Relaxed structures from a DFT study of Ru on Ni's site in Ni (Fm-3m)

They can include metastable forms and reference structures, such as a clean host or a free molecule. Learned potentials proposed many of the starting structures, and made any amorphous part.

A periodic cell (Ni107Ru, net moment 71.3 μB), relaxed in RPBE:
108
Lattice="0 -10.6589 0 -10.6589 0 0 0 0 -10.6589" pbc="T T T"
Ni -7.095 -8.882 -8.882
Ni -3.564 -8.882 -8.882
Ru 0 -8.882 -8.882
Ni -8.867 -7.091 -8.882
Ni -5.329 -7.104 -8.882
Ni -1.792 -7.091 -8.882
Ni -7.094 -5.318 -8.882
Ni -3.565 -5.318 -8.882
Ni 0 -5.318 -8.882
Ni -8.88 -3.553 -8.882
Ni -5.329 -3.553 -8.882
Ni -1.779 -3.553 -8.882
Ni -7.094 -1.788 -8.882
Ni -3.565 -1.788 -8.882
Ni 0 -1.787 -8.882
Ni -8.867 -0.015 -8.882
Ni -5.329 -0.002 -8.882
Ni -1.792 -0.015 -8.882
Ni -8.867 -8.882 -7.091
Ni -5.329 -8.882 -7.104
Ni -1.792 -8.882 -7.091
Ni -7.102 -7.103 -7.103
Ni -3.557 -7.103 -7.103
Ni 0 -7.091 -7.091
Ni -8.88 -5.326 -7.103
Ni -5.329 -5.328 -7.104
Ni -1.779 -5.326 -7.103
Ni -7.105 -3.553 -7.104
Ni -3.554 -3.553 -7.104
Ni 0 -3.553 -7.104
Ni -8.88 -1.78 -7.103
Ni -5.329 -1.778 -7.104
Ni -1.779 -1.78 -7.103
Ni -7.102 -0.003 -7.103
Ni -3.557 -0.003 -7.103
Ni 0 -0.015 -7.091
Ni -7.094 -8.882 -5.318
Ni -3.565 -8.882 -5.318
Ni 0 -8.882 -5.318
Ni -8.88 -7.103 -5.326
Ni -5.329 -7.104 -5.328
Ni -1.779 -7.103 -5.326
Ni -7.104 -5.328 -5.328
Ni -3.555 -5.328 -5.328
Ni 0 -5.318 -5.318
Ni -8.88 -3.553 -5.328
Ni -5.329 -3.553 -5.328
Ni -1.779 -3.553 -5.328
Ni -7.104 -1.778 -5.328
Ni -3.555 -1.778 -5.328
Ni 0 -1.788 -5.318
Ni -8.88 -0.003 -5.326
Ni -5.329 -0.002 -5.328
Ni -1.779 -0.003 -5.326
Ni -8.88 -8.882 -3.553
Ni -5.329 -8.882 -3.553
Ni -1.779 -8.882 -3.553
Ni -7.105 -7.104 -3.553
Ni -3.554 -7.104 -3.553
Ni 0 -7.104 -3.553
Ni -8.88 -5.328 -3.553
Ni -5.329 -5.328 -3.553
Ni -1.779 -5.328 -3.553
Ni -7.104 -3.553 -3.553
Ni -3.555 -3.553 -3.553
Ni 0 -3.553 -3.553
Ni -8.88 -1.778 -3.553
Ni -5.329 -1.778 -3.553
Ni -1.779 -1.778 -3.553
Ni -7.105 -0.002 -3.553
Ni -3.554 -0.002 -3.553
Ni 0 -0.002 -3.553
Ni -7.094 -8.882 -1.788
Ni -3.565 -8.882 -1.788
Ni 0 -8.882 -1.787
Ni -8.88 -7.103 -1.78
Ni -5.329 -7.104 -1.778
Ni -1.779 -7.103 -1.78
Ni -7.104 -5.328 -1.778
Ni -3.555 -5.328 -1.778
Ni 0 -5.318 -1.788
Ni -8.88 -3.553 -1.778
Ni -5.329 -3.553 -1.778
Ni -1.779 -3.553 -1.778
Ni -7.104 -1.778 -1.778
Ni -3.555 -1.778 -1.778
Ni 0 -1.788 -1.788
Ni -8.88 -0.003 -1.78
Ni -5.329 -0.002 -1.778
Ni -1.779 -0.003 -1.78
Ni -8.867 -8.882 -0.015
Ni -5.329 -8.882 -0.002
Ni -1.792 -8.882 -0.015
Ni -7.102 -7.103 -0.003
Ni -3.557 -7.103 -0.003
Ni 0 -7.091 -0.015
Ni -8.88 -5.326 -0.003
Ni -5.329 -5.328 -0.002
Ni -1.779 -5.326 -0.003
Ni -7.105 -3.553 -0.002
Ni -3.554 -3.553 -0.002
Ni 0 -3.553 -0.002
Ni -8.88 -1.78 -0.003
Ni -5.329 -1.778 -0.002
Ni -1.779 -1.78 -0.003
Ni -7.102 -0.003 -0.003
Ni -3.557 -0.003 -0.003
Ni 0 -0.015 -0.015

A periodic cell (Ni107Ru, net moment 68 μB), relaxed in PBEsol:
108
Lattice="0 -10.388 0 -10.388 0 0 0 0 -10.388" pbc="T T T"
Ni -6.915 -8.657 -8.657
Ni -3.473 -8.657 -8.657
Ru 0 -8.657 -8.657
Ni -8.639 -6.908 -8.657
Ni -5.194 -6.923 -8.657
Ni -1.749 -6.908 -8.657
Ni -6.914 -5.183 -8.657
Ni -3.474 -5.183 -8.657
Ni 0 -5.184 -8.657
Ni -8.654 -3.463 -8.657
Ni -5.194 -3.463 -8.657
Ni -1.734 -3.463 -8.657
Ni -6.914 -1.742 -8.657
Ni -3.474 -1.742 -8.657
Ni 0 -1.742 -8.657
Ni -8.639 -0.018 -8.657
Ni -5.194 -0.003 -8.657
Ni -1.749 -0.018 -8.657
Ni -8.639 -8.657 -6.908
Ni -5.194 -8.657 -6.923
Ni -1.749 -8.657 -6.908
Ni -6.921 -6.922 -6.922
Ni -3.467 -6.922 -6.922
Ni 0 -6.908 -6.908
Ni -8.654 -5.189 -6.922
Ni -5.194 -5.192 -6.923
Ni -1.734 -5.189 -6.922
Ni -6.924 -3.463 -6.923
Ni -3.464 -3.463 -6.923
Ni 0 -3.463 -6.923
Ni -8.654 -1.736 -6.922
Ni -5.194 -1.733 -6.923
Ni -1.734 -1.736 -6.922
Ni -6.921 -0.003 -6.922
Ni -3.467 -0.003 -6.922
Ni 0 -0.018 -6.908
Ni -6.914 -8.657 -5.183
Ni -3.474 -8.657 -5.183
Ni 0 -8.657 -5.184
Ni -8.654 -6.922 -5.189
Ni -5.194 -6.923 -5.192
Ni -1.734 -6.922 -5.189
Ni -6.923 -5.192 -5.192
Ni -3.465 -5.192 -5.192
Ni 0 -5.183 -5.183
Ni -8.655 -3.463 -5.192
Ni -5.194 -3.463 -5.193
Ni -1.733 -3.463 -5.192
Ni -6.923 -1.733 -5.192
Ni -3.465 -1.733 -5.192
Ni 0 -1.742 -5.183
Ni -8.654 -0.003 -5.189
Ni -5.194 -0.002 -5.192
Ni -1.734 -0.003 -5.189
Ni -8.654 -8.657 -3.463
Ni -5.194 -8.657 -3.463
Ni -1.734 -8.657 -3.463
Ni -6.924 -6.923 -3.463
Ni -3.464 -6.923 -3.463
Ni 0 -6.923 -3.463
Ni -8.655 -5.192 -3.463
Ni -5.194 -5.193 -3.463
Ni -1.733 -5.192 -3.463
Ni -6.924 -3.463 -3.463
Ni -3.464 -3.463 -3.463
Ni 0 -3.463 -3.463
Ni -8.655 -1.733 -3.463
Ni -5.194 -1.733 -3.463
Ni -1.733 -1.733 -3.463
Ni -6.924 -0.002 -3.463
Ni -3.464 -0.002 -3.463
Ni 0 -0.003 -3.463
Ni -6.914 -8.657 -1.742
Ni -3.474 -8.657 -1.742
Ni 0 -8.657 -1.742
Ni -8.654 -6.922 -1.736
Ni -5.194 -6.923 -1.733
Ni -1.734 -6.922 -1.736
Ni -6.923 -5.192 -1.733
Ni -3.465 -5.192 -1.733
Ni 0 -5.183 -1.742
Ni -8.655 -3.463 -1.733
Ni -5.194 -3.463 -1.733
Ni -1.733 -3.463 -1.733
Ni -6.923 -1.733 -1.733
Ni -3.465 -1.733 -1.733
Ni 0 -1.742 -1.742
Ni -8.654 -0.003 -1.736
Ni -5.194 -0.002 -1.733
Ni -1.734 -0.003 -1.736
Ni -8.639 -8.657 -0.018
Ni -5.194 -8.657 -0.003
Ni -1.749 -8.657 -0.018
Ni -6.921 -6.922 -0.003
Ni -3.467 -6.922 -0.003
Ni 0 -6.908 -0.018
Ni -8.654 -5.189 -0.003
Ni -5.194 -5.192 -0.002
Ni -1.734 -5.189 -0.003
Ni -6.924 -3.463 -0.002
Ni -3.464 -3.463 -0.002
Ni 0 -3.463 -0.003
Ni -8.654 -1.736 -0.003
Ni -5.194 -1.733 -0.002
Ni -1.734 -1.736 -0.003
Ni -6.921 -0.003 -0.003
Ni -3.467 -0.003 -0.003
Ni 0 -0.018 -0.018
